Relaxed structures from a DFT study of Ag at the Σ11 (332)[1-10] symmetric tilt grain boundary in fcc Cu

They can include metastable forms and reference structures, such as a clean host or a free molecule. Learned potentials proposed many of the starting structures, and made any amorphous part.

A slab (1 Ag and 247 Cu atoms), relaxed in r2SCAN with the first 40 atoms held:
248
Lattice="10.1135 0 0 5.0567 11.8591 0 0 0 36.2" pbc="T T F"
Cu 3.795 3.041 16.538
Cu 6.323 3.041 16.538
Cu 8.852 3.041 16.538
Cu 11.379 3.041 16.538
Cu 2.531 0.816 16.65
Cu 5.059 0.816 16.65
Cu 7.587 0.816 16.65
Cu 10.115 0.816 16.65
Cu 6.323 10.397 17.02
Cu 8.852 10.397 17.02
Cu 11.379 10.397 17.02
Cu 13.908 10.397 17.02
Cu 3.795 6.149 17.54
Cu 6.323 6.149 17.54
Cu 8.852 6.149 17.54
Cu 11.379 6.149 17.54
Cu 5.059 8.313 17.496
Cu 7.587 8.313 17.496
Cu 10.115 8.313 17.496
Cu 12.644 8.313 17.496
Cu 1.266 0.22 18.663
Cu 3.795 0.22 18.663
Cu 6.323 0.22 18.663
Cu 8.852 0.22 18.663
Cu 2.531 2.384 18.707
Cu 5.059 2.384 18.707
Cu 7.587 2.384 18.707
Cu 10.115 2.384 18.707
Cu 3.795 4.467 19.183
Cu 6.323 4.467 19.183
Cu 8.852 4.467 19.183
Cu 11.379 4.467 19.183
Cu 5.059 6.745 19.553
Cu 7.587 6.745 19.553
Cu 10.115 6.745 19.553
Cu 12.644 6.745 19.553
Cu 6.323 8.971 19.665
Cu 8.852 8.971 19.665
Cu 11.379 8.971 19.665
Cu 13.908 8.971 19.665
Cu 6.32 11.563 6.495
Cu 8.848 11.563 6.495
Cu 11.376 11.563 6.495
Cu 13.905 11.563 6.495
Cu 5.056 9.448 6.796
Cu 7.584 9.448 6.796
Cu 10.112 9.448 6.796
Cu 12.641 9.448 6.797
Cu 3.792 7.311 7.147
Cu 6.32 7.311 7.146
Cu 8.848 7.311 7.146
Cu 11.377 7.311 7.146
Cu 2.527 5.165 7.498
Cu 5.056 5.165 7.499
Cu 7.584 5.165 7.498
Cu 10.112 5.165 7.498
Cu 3.792 3.021 7.849
Cu 6.321 3.021 7.849
Cu 8.849 3.021 7.849
Cu 11.377 3.021 7.849
Cu 2.528 0.906 8.238
Cu 5.056 0.906 8.238
Cu 7.585 0.906 8.238
Cu 10.113 0.906 8.238
Cu 6.321 10.575 8.701
Cu 8.85 10.575 8.7
Cu 11.378 10.575 8.701
Cu 13.906 10.575 8.701
Cu 5.058 8.391 9.038
Cu 7.586 8.391 9.038
Cu 10.114 8.391 9.038
Cu 12.643 8.391 9.038
Cu 3.793 6.219 9.393
Cu 6.321 6.219 9.393
Cu 8.85 6.219 9.393
Cu 11.378 6.219 9.393
Cu 2.53 4.052 9.755
Cu 5.058 4.052 9.755
Cu 7.587 4.052 9.755
Cu 10.115 4.052 9.755
Cu 1.266 1.911 10.167
Cu 3.795 1.911 10.167
Cu 6.323 1.911 10.167
Cu 8.852 1.911 10.167
Cu 5.06 11.649 10.591
Cu 7.588 11.649 10.591
Cu 10.117 11.649 10.591
Cu 12.645 11.649 10.591
Cu 6.324 9.474 10.936
Cu 8.853 9.474 10.936
Cu 11.381 9.474 10.936
Cu 13.909 9.474 10.936
Cu 5.06 7.298 11.287
Cu 7.589 7.298 11.287
Cu 10.117 7.298 11.287
Cu 12.645 7.298 11.287
Cu 3.796 5.125 11.654
Cu 6.324 5.125 11.654
Cu 8.853 5.125 11.654
Cu 11.381 5.125 11.654
Cu 2.53 2.976 12.063
Cu 5.059 2.976 12.062
Cu 7.587 2.976 12.063
Cu 10.115 2.976 12.062
Cu 1.265 0.861 12.523
Cu 3.793 0.861 12.523
Cu 6.321 0.861 12.523
Cu 8.85 0.861 12.523
Cu 5.057 10.546 12.851
Cu 7.585 10.546 12.851
Cu 10.113 10.546 12.851
Cu 12.642 10.546 12.851
Cu 3.792 8.378 13.188
Cu 6.32 8.378 13.187
Cu 8.848 8.378 13.187
Cu 11.377 8.378 13.187
Cu 5.056 6.207 13.546
Cu 7.585 6.207 13.546
Cu 10.113 6.207 13.546
Cu 12.641 6.207 13.546
Cu 3.793 4.03 13.945
Cu 6.322 4.03 13.945
Cu 8.85 4.03 13.945
Cu 11.379 4.03 13.945
Cu 2.53 1.956 14.468
Cu 5.058 1.956 14.467
Cu 7.586 1.956 14.468
Cu 10.115 1.956 14.467
Cu 6.323 11.606 14.767
Cu 8.851 11.606 14.767
Cu 11.379 11.606 14.767
Cu 13.908 11.606 14.767
Cu 5.058 9.427 15.109
Cu 7.587 9.428 15.109
Cu 10.115 9.428 15.109
Cu 12.643 9.428 15.109
Cu 3.795 7.3 15.439
Cu 6.324 7.3 15.439
Cu 8.852 7.301 15.439
Cu 11.38 7.301 15.439
Cu 2.531 5.068 15.776
Cu 5.059 5.069 15.776
Cu 7.587 5.068 15.776
Cu 10.116 5.069 15.776
Cu 5.059 11.001 20.427
Cu 7.587 11 20.426
Cu 10.116 10.999 20.425
Cu 12.644 11 20.426
Cu 1.266 1.372 20.765
Cu 3.794 1.371 20.763
Cu 6.324 1.371 20.763
Cu 8.852 1.372 20.766
Cu 2.529 3.497 21.095
Cu 5.058 3.497 21.094
Cu 7.587 3.497 21.096
Cu 10.115 3.498 21.098
Cu 3.793 5.674 21.436
Cu 6.323 5.674 21.436
Cu 8.851 5.674 21.438
Cu 11.379 5.674 21.438
Cu 5.058 7.885 21.733
Cu 7.587 7.885 21.734
Cu 10.114 7.885 21.735
Cu 12.642 7.885 21.734
Cu 6.322 9.961 22.253
Cu 8.85 9.961 22.253
Cu 11.378 9.961 22.253
Cu 13.906 9.961 22.253
Cu 2.527 0.278 22.658
Cu 5.056 0.277 22.656
Cu 7.584 0.278 22.658
Cu 10.113 0.281 22.662
Cu 1.262 2.449 23.024
Cu 3.791 2.446 23.016
Cu 6.32 2.447 23.016
Cu 8.848 2.449 23.024
Cu 2.526 4.613 23.356
Cu 5.056 4.614 23.35
Cu 7.587 4.613 23.356
Cu 10.113 4.614 23.362
Cu 3.791 6.789 23.674
Cu 6.323 6.789 23.675
Cu 8.851 6.788 23.68
Cu 11.376 6.788 23.68
Cu 5.058 8.908 24.129
Cu 7.587 8.907 24.131
Cu 10.115 8.907 24.133
Cu 12.642 8.907 24.131
Cu 6.324 11.056 24.547
Cu 8.852 11.055 24.547
Cu 11.381 11.055 24.547
Cu 13.909 11.056 24.547
Cu 2.532 1.368 24.92
Cu 5.06 1.366 24.916
Cu 7.588 1.368 24.92
Cu 10.116 1.371 24.929
Cu 3.795 3.54 25.267
Cu 6.324 3.54 25.267
Cu 8.854 3.541 25.287
Cu 11.379 3.542 25.287
Cu 2.529 5.716 25.611
Cu 5.06 5.718 25.602
Cu 7.591 5.716 25.611
Cu 10.116 5.713 25.624
Cu 3.795 7.843 26.017
Cu 6.322 7.843 26.017
Cu 8.852 7.842 26.023
Cu 11.378 7.842 26.023
Cu 5.058 9.979 26.442
Cu 7.587 9.977 26.444
Cu 10.114 9.978 26.447
Cu 12.641 9.977 26.444
Cu 1.265 0.285 26.811
Cu 3.793 0.287 26.811
Cu 6.32 0.287 26.811
Cu 8.848 0.285 26.811
Cu 2.528 2.46 27.175
Cu 5.057 2.46 27.165
Cu 7.586 2.46 27.175
Cu 10.114 2.461 27.203
Cu 3.795 4.647 27.494
Cu 6.318 4.647 27.494
Cu 8.847 4.647 27.53
Cu 11.379 4.647 27.53
Cu 5.055 6.84 27.939
Cu 7.575 6.842 27.937
Cu 10.112 6.835 27.949
Cu 12.649 6.843 27.937
Cu 6.319 8.945 28.348
Cu 13.906 8.945 28.348
Cu 8.849 8.938 28.353
Cu 11.375 8.938 28.353
Cu 5.055 11.08 28.701
Cu 7.593 11.073 28.701
Cu 10.112 11.083 28.704
Cu 12.63 11.073 28.701
Cu 1.296 1.331 29.06
Cu 8.815 1.331 29.06
Cu 3.8 1.373 29.059
Cu 6.31 1.373 29.059
Cu 2.583 3.532 29.413
Cu 5.055 3.527 29.405
Cu 7.527 3.532 29.413
Ag 10.111 3.491 29.734
Cu 3.803 5.662 29.696
Cu 6.306 5.662 29.696
Cu 8.807 5.733 29.715
Cu 11.416 5.733 29.715

A slab (1 Ag and 248 Cu atoms), relaxed in r2SCAN with the first 40 atoms held:
249
Lattice="10.1135 0 0 5.0567 11.8591 0 0 0 36.2" pbc="T T F"
Cu 3.795 3.041 16.538
Cu 6.323 3.041 16.538
Cu 8.852 3.041 16.538
Cu 11.379 3.041 16.538
Cu 2.531 0.816 16.65
Cu 5.059 0.816 16.65
Cu 7.587 0.816 16.65
Cu 10.115 0.816 16.65
Cu 6.323 10.397 17.02
Cu 8.852 10.397 17.02
Cu 11.379 10.397 17.02
Cu 13.908 10.397 17.02
Cu 3.795 6.149 17.54
Cu 6.323 6.149 17.54
Cu 8.852 6.149 17.54
Cu 11.379 6.149 17.54
Cu 5.059 8.313 17.496
Cu 7.587 8.313 17.496
Cu 10.115 8.313 17.496
Cu 12.644 8.313 17.496
Cu 1.266 0.22 18.663
Cu 3.795 0.22 18.663
Cu 6.323 0.22 18.663
Cu 8.852 0.22 18.663
Cu 2.531 2.384 18.707
Cu 5.059 2.384 18.707
Cu 7.587 2.384 18.707
Cu 10.115 2.384 18.707
Cu 3.795 4.467 19.183
Cu 6.323 4.467 19.183
Cu 8.852 4.467 19.183
Cu 11.379 4.467 19.183
Cu 5.059 6.745 19.553
Cu 7.587 6.745 19.553
Cu 10.115 6.745 19.553
Cu 12.644 6.745 19.553
Cu 6.323 8.971 19.665
Cu 8.852 8.971 19.665
Cu 11.379 8.971 19.665
Cu 13.908 8.971 19.665
Ag 10.115 1.946 5.894
Cu 6.322 11.553 6.455
Cu 8.849 11.555 6.486
Cu 11.377 11.555 6.486
Cu 13.904 11.553 6.455
Cu 5.056 9.439 6.796
Cu 7.583 9.445 6.795
Cu 10.113 9.441 6.788
Cu 12.643 9.445 6.795
Cu 3.791 7.309 7.146
Cu 6.322 7.309 7.146
Cu 8.85 7.307 7.143
Cu 11.376 7.307 7.143
Cu 2.534 5.17 7.496
Cu 5.056 5.167 7.5
Cu 7.579 5.169 7.496
Cu 10.113 5.154 7.477
Cu 3.798 3.023 7.857
Cu 6.316 3.023 7.857
Cu 8.829 3.044 7.871
Cu 11.398 3.044 7.872
Cu 2.534 0.898 8.233
Cu 5.057 0.901 8.232
Cu 7.579 0.897 8.234
Cu 10.113 0.88 8.27
Cu 6.326 10.561 8.694
Cu 8.85 10.571 8.694
Cu 11.378 10.571 8.694
Cu 13.902 10.561 8.694
Cu 5.058 8.387 9.038
Cu 7.589 8.384 9.037
Cu 10.114 8.387 9.033
Cu 12.641 8.384 9.038
Cu 3.793 6.218 9.395
Cu 6.322 6.218 9.395
Cu 8.854 6.212 9.388
Cu 11.374 6.212 9.388
Cu 2.531 4.055 9.765
Cu 5.059 4.055 9.761
Cu 7.585 4.055 9.764
Cu 10.115 4.056 9.776
Cu 1.268 1.913 10.175
Cu 3.794 1.91 10.164
Cu 6.324 1.91 10.164
Cu 8.85 1.913 10.175
Cu 5.06 11.645 10.579
Cu 7.588 11.645 10.586
Cu 10.117 11.647 10.587
Cu 12.645 11.645 10.586
Cu 6.325 9.469 10.938
Cu 8.853 9.473 10.931
Cu 11.381 9.473 10.931
Cu 13.909 9.469 10.937
Cu 5.06 7.297 11.288
Cu 7.59 7.295 11.287
Cu 10.117 7.297 11.284
Cu 12.643 7.295 11.287
Cu 3.796 5.126 11.66
Cu 6.324 5.126 11.659
Cu 8.851 5.128 11.663
Cu 11.382 5.128 11.663
Cu 2.531 2.975 12.068
Cu 5.059 2.975 12.062
Cu 7.586 2.975 12.068
Cu 10.115 2.975 12.074
Cu 1.264 0.858 12.522
Cu 3.792 0.859 12.518
Cu 6.322 0.859 12.518
Cu 8.85 0.858 12.522
Cu 5.057 10.546 12.844
Cu 7.586 10.545 12.849
Cu 10.114 10.544 12.85
Cu 12.641 10.544 12.849
Cu 3.791 8.377 13.189
Cu 6.321 8.377 13.189
Cu 8.848 8.379 13.185
Cu 11.377 8.379 13.185
Cu 5.057 6.208 13.548
Cu 10.113 6.209 13.548
Cu 12.642 6.208 13.55
Cu 7.584 6.208 13.55
Cu 3.794 4.029 13.948
Cu 6.321 4.029 13.948
Cu 8.85 4.03 13.95
Cu 11.379 4.03 13.951
Cu 2.53 1.954 14.467
Cu 5.058 1.954 14.465
Cu 7.586 1.954 14.467
Cu 10.115 1.954 14.468
Cu 6.323 11.604 14.766
Cu 8.851 11.605 14.764
Cu 11.38 11.605 14.764
Cu 13.908 11.604 14.765
Cu 5.059 9.428 15.106
Cu 7.588 9.428 15.11
Cu 10.115 9.427 15.11
Cu 12.643 9.427 15.109
Cu 3.796 7.301 15.441
Cu 6.324 7.302 15.441
Cu 8.852 7.302 15.439
Cu 11.381 7.302 15.44
Cu 2.531 5.069 15.778
Cu 5.059 5.069 15.777
Cu 7.587 5.069 15.778
Cu 10.116 5.07 15.777
Cu 5.059 10.998 20.427
Cu 7.587 10.998 20.427
Cu 10.115 10.998 20.427
Cu 12.644 10.999 20.427
Cu 1.266 1.371 20.764
Cu 3.794 1.371 20.764
Cu 6.323 1.371 20.764
Cu 8.851 1.371 20.764
Cu 2.529 3.498 21.094
Cu 5.058 3.497 21.094
Cu 7.586 3.498 21.094
Cu 10.114 3.498 21.094
Cu 3.794 5.675 21.436
Cu 6.322 5.676 21.436
Cu 8.851 5.676 21.437
Cu 11.379 5.675 21.437
Cu 5.057 7.885 21.735
Cu 7.585 7.885 21.735
Cu 10.114 7.885 21.735
Cu 12.642 7.885 21.735
Cu 6.321 9.959 22.257
Cu 8.849 9.959 22.257
Cu 11.378 9.959 22.257
Cu 13.906 9.959 22.257
Cu 2.527 0.277 22.657
Cu 5.055 0.277 22.657
Cu 7.583 0.277 22.657
Cu 10.112 0.277 22.657
Cu 1.262 2.448 23.015
Cu 3.79 2.448 23.016
Cu 6.319 2.448 23.015
Cu 8.847 2.448 23.015
Cu 2.527 4.616 23.352
Cu 5.055 4.616 23.352
Cu 7.584 4.616 23.352
Cu 10.112 4.616 23.353
Cu 3.791 6.79 23.679
Cu 6.32 6.79 23.679
Cu 8.848 6.79 23.68
Cu 11.377 6.79 23.679
Cu 5.057 8.905 24.139
Cu 7.586 8.905 24.14
Cu 10.114 8.905 24.139
Cu 12.642 8.905 24.14
Cu 6.323 11.054 24.548
Cu 8.851 11.054 24.548
Cu 11.38 11.054 24.548
Cu 13.908 11.054 24.548
Cu 2.53 1.368 24.915
Cu 5.059 1.368 24.915
Cu 7.587 1.368 24.915
Cu 10.115 1.368 24.915
Cu 3.794 3.544 25.266
Cu 6.323 3.544 25.266
Cu 8.851 3.543 25.267
Cu 11.38 3.544 25.267
Cu 2.53 5.719 25.611
Cu 5.058 5.719 25.611
Cu 7.587 5.719 25.611
Cu 10.115 5.719 25.611
Cu 3.793 7.84 26.035
Cu 6.321 7.84 26.035
Cu 8.85 7.84 26.035
Cu 11.378 7.84 26.035
Cu 5.056 9.981 26.447
Cu 7.585 9.981 26.448
Cu 10.113 9.981 26.447
Cu 12.641 9.981 26.447
Cu 1.263 0.288 26.81
Cu 3.791 0.288 26.81
Cu 6.32 0.288 26.81
Cu 8.848 0.288 26.81
Cu 2.527 2.46 27.164
Cu 5.056 2.46 27.164
Cu 7.584 2.46 27.164
Cu 10.113 2.46 27.164
Cu 3.791 4.644 27.502
Cu 6.319 4.644 27.502
Cu 8.848 4.644 27.502
Cu 11.376 4.644 27.502
Cu 5.054 6.835 27.964
Cu 7.583 6.835 27.964
Cu 10.111 6.835 27.964
Cu 12.639 6.835 27.963
Cu 6.319 8.949 28.352
Cu 8.847 8.949 28.353
Cu 11.376 8.949 28.352
Cu 13.904 8.949 28.352
Cu 5.054 11.093 28.704
Cu 7.582 11.093 28.704
Cu 10.111 11.094 28.703
Cu 12.639 11.094 28.703
Cu 1.262 1.381 29.056
Cu 3.79 1.38 29.056
Cu 6.318 1.381 29.055
Cu 8.847 1.381 29.056
Cu 2.525 3.518 29.405
Cu 5.054 3.518 29.405
Cu 7.582 3.518 29.406
Cu 10.11 3.518 29.406
Cu 3.789 5.633 29.707
Cu 6.318 5.633 29.707
Cu 8.846 5.633 29.707
Cu 11.374 5.633 29.707
